Relaxed structures: Sn(100) on Sr-ended SrHfO3(010) (orthorhombic perovskite structure)

The metal film is strained to fit the substrate, and the learned potential PET-MAD placed it. DFT then relaxed the substrate's upper half and the film's two nearest planes, with the rest of the film rigid.

The strained film alone (56 Sn atoms), relaxed in r2SCAN+rVV10:
56
Lattice="0 5.781 0 -23.0149 0 0 0 0 28.9586" pbc="T T F"
Sn -13.041 5.741 14.444
Sn -22.581 5.736 14.487
Sn -19.325 5.74 14.5
Sn -9.851 5.739 14.482
Sn -16.118 5.739 14.627
Sn -2.611 5.738 14.584
Sn -3.479 2.847 14.736
Sn -6.446 2.845 14.81
Sn -6.924 5.733 14.807
Sn -19.951 2.849 14.914
Sn -16.754 2.848 14.992
Sn -0.242 2.847 14.96
Sn -13.199 2.85 15.01
Sn -10.059 2.848 15.186
Sn -12.462 5.737 17.433
Sn -8.998 5.736 17.404
Sn -7.988 2.847 17.52
Sn -4.71 2.849 17.517
Sn -22.174 5.738 17.45
Sn -18.942 5.738 17.461
Sn -15.603 5.737 17.514
Sn -5.712 5.739 17.542
Sn -2.365 5.736 17.506
Sn -21.262 2.847 17.621
Sn -14.765 2.846 17.581
Sn -1.531 2.846 17.648
Sn -18.099 2.847 17.652
Sn -11.606 2.847 17.726
Sn -20.42 2.848 20.488
Sn -17.133 2.848 20.488
Sn -13.845 2.848 20.488
Sn -10.557 2.848 20.488
Sn -7.269 2.848 20.488
Sn -3.981 2.848 20.488
Sn -0.693 2.848 20.488
Sn -22.886 5.739 20.488
Sn -19.598 5.739 20.488
Sn -16.311 5.739 20.488
Sn -13.023 5.739 20.488
Sn -9.735 5.739 20.488
Sn -6.447 5.739 20.488
Sn -3.159 5.739 20.488
Sn -21.242 2.848 23.422
Sn -17.954 2.848 23.422
Sn -14.667 2.848 23.422
Sn -11.379 2.848 23.422
Sn -8.091 2.848 23.422
Sn -4.803 2.848 23.422
Sn -1.515 2.848 23.422
Sn -22.064 5.739 23.422
Sn -18.776 5.739 23.422
Sn -15.489 5.739 23.422
Sn -12.201 5.739 23.422
Sn -8.913 5.739 23.422
Sn -5.625 5.739 23.422
Sn -2.337 5.739 23.422

The substrate's slab alone (16 Hf, 48 O and 16 Sr atoms), relaxed in r2SCAN+rVV10:
80
Lattice="0 5.781 0 -23.0149 0 0 0 0 28.9586" pbc="T T F"
O -21.466 1.549 5.503
O -15.712 1.549 5.503
O -9.958 1.549 5.503
O -4.205 1.549 5.503
O -21.687 4.439 5.5
O -15.933 4.439 5.5
O -10.18 4.439 5.5
O -4.426 4.439 5.5
Hf -22.958 2.867 5.801
Hf -17.205 2.867 5.801
Hf -11.451 2.867 5.801
Hf -5.697 2.867 5.801
Hf -20.194 5.758 5.801
Hf -14.441 5.758 5.801
Hf -8.687 5.758 5.801
Hf -2.933 5.758 5.801
O -18.623 1.367 6.042
O -12.869 1.367 6.042
O -7.115 1.367 6.042
O -1.362 1.367 6.042
O -18.776 4.258 6.043
O -13.023 4.258 6.043
O -7.269 4.258 6.043
O -1.515 4.258 6.043
O -20.544 0.087 7.725
O -14.79 0.087 7.725
O -9.036 0.087 7.725
O -3.282 0.087 7.725
Sr -20.106 2.738 7.725
Sr -14.352 2.738 7.725
Sr -8.598 2.738 7.725
Sr -2.845 2.738 7.725
O -22.61 2.977 7.725
O -16.856 2.977 7.725
O -11.102 2.977 7.725
O -5.348 2.977 7.725
Sr -17.294 5.629 7.725
Sr -11.54 5.629 7.725
Sr -5.786 5.629 7.725
Sr -0.032 5.629 7.725
O -18.447 1.202 9.552
O -12.693 1.202 9.552
O -6.939 1.202 9.552
O -1.185 1.202 9.552
O -18.949 4.093 9.552
O -13.196 4.093 9.552
O -7.442 4.093 9.552
O -1.688 4.093 9.552
Hf -20.154 0.028 9.819
Hf -14.4 0.028 9.819
Hf -8.646 0.028 9.819
Hf -2.892 0.028 9.819
Hf -22.997 2.92 9.819
Hf -17.243 2.92 9.819
Hf -11.49 2.92 9.819
Hf -5.736 2.92 9.819
O -21.301 1.732 10.037
O -15.548 1.732 10.037
O -9.794 1.732 10.037
O -4.04 1.732 10.037
O -21.848 4.623 10.038
O -16.094 4.623 10.038
O -10.34 4.623 10.038
O -4.587 4.623 10.038
Sr -17.378 0.222 11.658
Sr -11.624 0.222 11.658
Sr -5.871 0.222 11.658
Sr -0.117 0.222 11.658
Sr -20.019 3.112 11.657
Sr -14.265 3.112 11.657
Sr -8.511 3.112 11.658
Sr -2.758 3.112 11.658
O -17.598 2.755 11.811
O -11.844 2.755 11.811
O -6.09 2.755 11.811
O -0.337 2.755 11.811
O -19.796 5.645 11.81
O -14.042 5.645 11.81
O -8.288 5.645 11.81
O -2.534 5.645 11.81

The strained film alone (56 Sn atoms), relaxed in r2SCAN+rVV10:
56
Lattice="0 5.781 0 -23.0149 0 0 0 0 28.9586" pbc="T T F"
Sn -22.981 0.99 13.864
Sn -19.693 0.99 13.864
Sn -16.405 0.99 13.864
Sn -13.118 0.99 13.864
Sn -9.83 0.99 13.864
Sn -6.542 0.99 13.864
Sn -3.254 0.99 13.864
Sn -20.785 3.88 13.862
Sn -17.497 3.88 13.862
Sn -14.209 3.88 13.862
Sn -10.921 3.88 13.862
Sn -7.634 3.88 13.862
Sn -4.346 3.88 13.862
Sn -1.058 3.88 13.862
Sn -22.402 0.988 16.736
Sn -19.114 0.988 16.736
Sn -15.826 0.988 16.736
Sn -12.539 0.988 16.736
Sn -9.251 0.988 16.736
Sn -5.963 0.988 16.736
Sn -2.675 0.988 16.736
Sn -21.365 3.879 16.734
Sn -18.077 3.879 16.734
Sn -14.789 3.879 16.734
Sn -11.501 3.879 16.734
Sn -8.214 3.879 16.734
Sn -4.926 3.879 16.734
Sn -1.638 3.879 16.734
Sn -19.827 0.986 19.675
Sn -16.539 0.986 19.675
Sn -13.251 0.986 19.675
Sn -9.963 0.986 19.675
Sn -6.675 0.986 19.675
Sn -3.388 0.986 19.675
Sn -0.1 0.986 19.675
Sn -20.649 3.877 19.675
Sn -17.361 3.877 19.675
Sn -14.073 3.877 19.675
Sn -10.785 3.877 19.675
Sn -7.497 3.877 19.675
Sn -4.21 3.877 19.675
Sn -0.922 3.877 19.675
Sn -22.293 0.986 22.608
Sn -19.005 0.986 22.608
Sn -15.717 0.986 22.608
Sn -12.429 0.986 22.608
Sn -9.141 0.986 22.608
Sn -5.854 0.986 22.608
Sn -2.566 0.986 22.608
Sn -21.471 3.877 22.608
Sn -18.183 3.877 22.608
Sn -14.895 3.877 22.608
Sn -11.607 3.877 22.608
Sn -8.319 3.877 22.608
Sn -5.031 3.877 22.608
Sn -1.744 3.877 22.608
